Relaxed crystal structures

V10Ge3Si3 (Fmm2), relaxed in r2SCAN+rVV10:
{"group": "Fmm2", "cell": {"a": 4.759, "b": 13.28, "c": 13.332}, "sites": [["V", "8c", 0, 0.0978, 0], ["V", "8c", 0, 0.0981, 0.3438], ["V", "8c", 0, 0.1734, 0.5741], ["V", "8c", 0, 0.1751, 0.7673], ["V", "8d", 0.2481, 0, 0.1688], ["Ge", "4a", 0, 0, 0.8365], ["Ge", "8b", 0.25, 0.25, 0.4211], ["Si", "4a", 0, 0, 0.505], ["Si", "8c", 0, 0.1654, 0.1714]]}

V4SiSb2 (I4/mcm), relaxed in r2SCAN+rVV10:
{"group": "I4/mcm", "cell": {"a": 9.967, "c": 4.7}, "sites": [["V", "16k", 0.0808, 0.2065, 0], ["Si", "4a", 0, 0, 0.25], ["Sb", "8h", 0.147, 0.647, 0]]}

V2Ga4Ge (P4/mbm), relaxed in r2SCAN+rVV10:
{"group": "P4/mbm", "cell": {"a": 8.907, "c": 2.688}, "sites": [["V", "4h", 0.1753, 0.6753, 0.5], ["Ga", "8i", 0.0655, 0.2022, 0], ["Ge", "2d", 0, 0.5, 0]]}

Ba2GeSi (Amm2), relaxed in r2SCAN+rVV10:
{"group": "Amm2", "cell": {"a": 4.199, "b": 5.053, "c": 11.965}, "sites": [["Ba", "2a", 0, 0, 0.361], ["Ba", "2b", 0.5, 0, 0.6393], ["Si", "2a", 0, 0, 0.0611], ["Ge", "2b", 0.5, 0, 0.9388]]}

Ba2Ge5Si (Amm2), relaxed in r2SCAN+rVV10:
{"group": "Amm2", "cell": {"a": 4.992, "b": 6.799, "c": 11.853}, "sites": [["Ba", "2a", 0, 0, 0.3333], ["Ba", "2b", 0.5, 0, 0.6697], ["Si", "2a", 0, 0, 0.8817], ["Ge", "4d", 0, 0.1903, 0.0635], ["Ge", "2b", 0.5, 0, 0.1267], ["Ge", "4e", 0.5, 0.189, 0.9365]]}

La2Ge5Si (Amm2), relaxed in r2SCAN+rVV10:
{"group": "Amm2", "cell": {"a": 4.873, "b": 6.371, "c": 11.052}, "sites": [["La", "2a", 0, 0, 0.3333], ["La", "2b", 0.5, 0, 0.6689], ["Si", "2a", 0, 0, 0.8683], ["Ge", "4d", 0, 0.2083, 0.0683], ["Ge", "2b", 0.5, 0, 0.1394], ["Ge", "4e", 0.5, 0.2081, 0.9296]]}

Ca2GeSi (Amm2), relaxed in r2SCAN:
{"group": "Amm2", "cell": {"a": 3.953, "b": 4.554, "c": 10.729}, "sites": [["Ca", "2a", 0, 0, 0.362], ["Ca", "2b", 0.5, 0, 0.6366], ["Si", "2a", 0, 0, 0.0716], ["Ge", "2b", 0.5, 0, 0.9273]]}

NaGe2Si4 (Cmcm), relaxed in r2SCAN+rVV10:
{"group": "Cmcm", "cell": {"a": 4.15, "b": 10.674, "c": 12.54}, "sites": [["Na", "4c", 0, 0.2858, 0.25], ["Si", "8f", 0, 0.2432, 0.5462], ["Ge", "8f", 0, 0.5661, 0.3486], ["Si", "8f", 0, 0.0294, 0.5915]]}

Co3Ge2Si (P6/mmm), relaxed in r2SCAN+rVV10:
{"group": "P6/mmm", "cell": {"a": 4.839, "c": 3.851}, "sites": [["Co", "3f", 0.5, 0, 0], ["Si", "1a", 0, 0, 0], ["Ge", "2d", "1/3", "2/3", 0.5]]}

Li4GeSi (Amm2), relaxed in r2SCAN:
{"group": "Amm2", "cell": {"a": 4.545, "b": 4.486, "c": 8.69}, "sites": [["Li", "2a", 0, 0, 0.41], ["Li", "2a", 0, 0, 0.7525], ["Li", "2b", 0.5, 0, 0.583], ["Li", "2b", 0.5, 0, 0.2399], ["Si", "2a", 0, 0, 0.0723], ["Ge", "2b", 0.5, 0, 0.9211]]}

Li11Ge2Si2 (C2/m), relaxed in r2SCAN:
{"group": "C2/m", "cell": {"a": 15.342, "b": 4.318, "c": 8.048, "beta": 124.52}, "sites": [["Li", "2a", 0, 0, 0], ["Li", "4i", 0.3987, 0, -0.0069], ["Li", "4i", 0.0017, 0, 0.3179], ["Li", "4i", 0.1969, 0, 0.3221], ["Li", "4i", 0.3955, 0, 0.322], ["Li", "4i", 0.7992, 0, 0.3636], ["Si", "4i", 0.1995, 0, -0.0282], ["Ge", "4i", 0.6, 0, 0.3402]]}

Li6GeSi (P21/m), relaxed in r2SCAN+rVV10:
{"group": "P2_1/m", "cell": {"a": 5.005, "b": 4.432, "c": 11.156, "beta": 107.09}, "sites": [["Si", "2e", 0.8694, 0.25, 0.9626], ["Li", "2e", 0.4575, 0.25, 0.0898], ["Li", "2e", 0.0847, 0.25, 0.2093], ["Ge", "2e", 0.709, 0.25, 0.3408], ["Li", "2e", 0.3325, 0.25, 0.4634], ["Li", "2e", 1.0024, 0.25, 0.5864], ["Li", "2e", 0.5789, 0.25, 0.7222], ["Li", "2e", 0.2421, 0.25, 0.8413]]}

Li11Ge2Si2 (C2/m), relaxed in r2SCAN+rVV10:
{"group": "C2/m", "cell": {"a": 15.733, "b": 4.347, "c": 6.64, "beta": 102.27}, "sites": [["Li", "2a", 0, 0, 0], ["Li", "4i", 0.4088, 0, -0.0007], ["Li", "4i", 0.1282, 0, 0.3268], ["Li", "4i", 0.3343, 0, 0.3175], ["Li", "4i", 0.7231, 0, 0.3066], ["Li", "4i", 0.9376, 0, 0.3426], ["Ge", "4i", 0.1955, 0, -0.0042], ["Si", "4i", 0.534, 0, 0.3481]]}

Li6GeSi (Imma), relaxed in r2SCAN:
{"group": "Imma", "cell": {"a": 4.506, "b": 4.469, "c": 23.879}, "sites": [["Si", "4e", 0, 0.25, 0.9736], ["Li", "4e", 0, 0.25, 0.0925], ["Li", "4e", 0, 0.25, 0.2178], ["Ge", "4e", 0, 0.25, 0.342], ["Li", "4e", 0, 0.25, 0.466], ["Li", "4e", 0, 0.25, 0.5938], ["Li", "4e", 0, 0.25, 0.709], ["Li", "4e", 0, 0.25, 0.8546]]}

Y5GeSi2 (Cmcm), relaxed in r2SCAN+rVV10:
{"group": "Cmcm", "cell": {"a": 14.637, "b": 8.45, "c": 6.384}, "sites": [["Y", "8e", 0.3323, 0, 0], ["Y", "4c", 0, 0.2425, 0.25], ["Y", "8g", 0.122, 0.8788, 0.25], ["Ge", "4c", 0, 0.607, 0.25], ["Si", "8g", 0.3031, 0.6972, 0.25]]}
